Relaxed crystal structures

Ti3BeB4C (P-6m2), relaxed in r2SCAN:
{"group": "P-6m2", "cell": {"a": 3.035, "c": 9.644}, "sites": [["Ti", "1b", 0, 0, 0.5], ["Ti", "2g", 0, 0, 0.1679], ["Be", "1c", "1/3", "2/3", 0], ["C", "1e", "2/3", "1/3", 0], ["B", "2h", "1/3", "2/3", 0.3324], ["B", "2i", "2/3", "1/3", 0.3337]]}

Ti3BeB5 (P-62m), relaxed in r2SCAN:
{"group": "P-62m", "cell": {"a": 5.362, "c": 3.205}, "sites": [["Ti", "3f", 0.6623, 0, 0], ["Be", "1b", 0, 0, 0.5], ["B", "2d", "1/3", "2/3", 0.5], ["B", "3g", 0.3469, 0, 0.5]]}

Ti3BeB5 (R32), relaxed in r2SCAN:
{"group": "R32", "cell": {"a": 5.358, "c": 9.628}, "sites": [["Ti", "9e", 0.67, 0, 0.5], ["Be", "3a", 0, 0, 0], ["B", "6c", 0, 0, 0.3315], ["B", "9d", 0.3452, 0, 0]]}

Ti2BeB3 (Imm2), relaxed in r2SCAN:
{"group": "Imm2", "cell": {"a": 3.116, "b": 6.402, "c": 5.449}, "sites": [["Ti", "4d", 0, 0.2476, 0.01], ["Be", "2a", 0, 0, 0.345], ["B", "2a", 0, 0, 0.6862], ["B", "2b", 0, 0.5, 0.6631], ["B", "2b", 0, 0.5, 0.3415]]}

Ti3BeB5 (Imma), relaxed in r2SCAN:
{"group": "Imma", "cell": {"a": 3.02, "b": 3.264, "c": 32.615}, "sites": [["Ti", "4e", 0, 0.25, 0.05], ["Ti", "4e", 0, 0.25, 0.3706], ["Ti", "4e", 0, 0.25, 0.2098], ["Be", "4e", 0, 0.25, 0.5174], ["B", "4e", 0, 0.25, 0.5758], ["B", "4e", 0, 0.25, 0.8974], ["B", "4e", 0, 0.25, 0.8436], ["B", "4e", 0, 0.25, 0.6831], ["B", "4e", 0, 0.25, 0.7367]]}

Ti3BeB5 (Cmcm), relaxed in r2SCAN:
{"group": "Cmcm", "cell": {"a": 9.287, "b": 5.359, "c": 6.412}, "sites": [["Ti", "4a", 0, 0, 0], ["Ti", "8e", 0.331, 0, 0], ["Be", "4c", 0, 0.3329, 0.25], ["B", "4c", 0, 0.6797, 0.25], ["B", "8g", 0.1728, 0.1608, 0.25], ["B", "8g", 0.3329, 0.3339, 0.25]]}
